Relaxed structures from a DFT study of gaseous InMe(hfac); name: (hexafluoroacetylacetonato)(methyl)indium

They can include metastable forms and fragments. An ion may have rearranged or come apart. Learned potentials proposed many of the starting structures.

The neutral form of InMe(hfac) (6 C, 6 F, 4 H, 1 In and 2 O atoms, doublet), relaxed in ωB97X-D3(BJ):
19
pbc="F F F"
In -1.847 1.544 0.514
C -0.69 3.082 1.53
H -1.327 3.919 1.843
H -0.221 2.61 2.406
H 0.08 3.428 0.826
F -1.057 -3.071 1.899
C 0.078 -2.407 1.628
F 0.93 -3.266 1.048
F 0.618 -2.009 2.789
C -0.235 -1.175 0.742
O -0.979 -0.339 1.311
C 0.319 -1.122 -0.546
C 0.115 -0.036 -1.409
C 0.802 -0.06 -2.798
F -0.115 0.092 -3.765
F 1.465 -1.203 -3.033
F 1.679 0.952 -2.889
O -0.559 1.006 -1.214
H 0.942 -1.946 -0.881

The cation of InMe(hfac) (6 C, 6 F, 4 H, 1 In and 2 O atoms, charge +1, singlet), relaxed in ωB97X-D3(BJ):
19
pbc="F F F"
In -1.063 -0.403 -1.561
C -2.23 -0.82 -3.238
H -2.184 -1.901 -3.428
H -1.814 -0.265 -4.09
H -3.26 -0.502 -3.03
F 3.476 -0.339 1.336
C 2.933 -0.708 0.178
F 3.058 -2.029 0.035
F 3.571 -0.094 -0.821
C 1.429 -0.337 0.114
O 0.887 -0.677 -0.993
C 0.82 0.299 1.196
C -0.528 0.661 1.197
C -1.142 1.372 2.429
F -1.612 2.562 2.049
F -0.238 1.545 3.391
F -2.147 0.63 2.899
O -1.381 0.48 0.261
H 1.422 0.524 2.075

The anion of InMe(hfac) (6 C, 6 F, 4 H, 1 In and 2 O atoms, charge -1, singlet), relaxed in ωB97X-D3(BJ):
19
pbc="F F F"
In -1.946 1.019 2.064
C -0.847 2.62 0.91
H -1.566 3.266 0.369
H -0.272 3.269 1.599
H -0.143 2.2 0.17
F 2.411 -2.091 1.984
C 2.331 -1.003 1.187
F 3.053 -1.281 0.077
F 2.962 0.003 1.819
C 0.842 -0.644 0.91
O 0.227 -0.287 1.924
C 0.39 -0.805 -0.417
C -0.957 -0.63 -0.796
C -1.315 -0.974 -2.272
F -2.129 -2.051 -2.318
F -0.247 -1.262 -3.05
F -1.965 0.045 -2.864
O -1.934 -0.27 -0.125
H 1.103 -1.124 -1.171
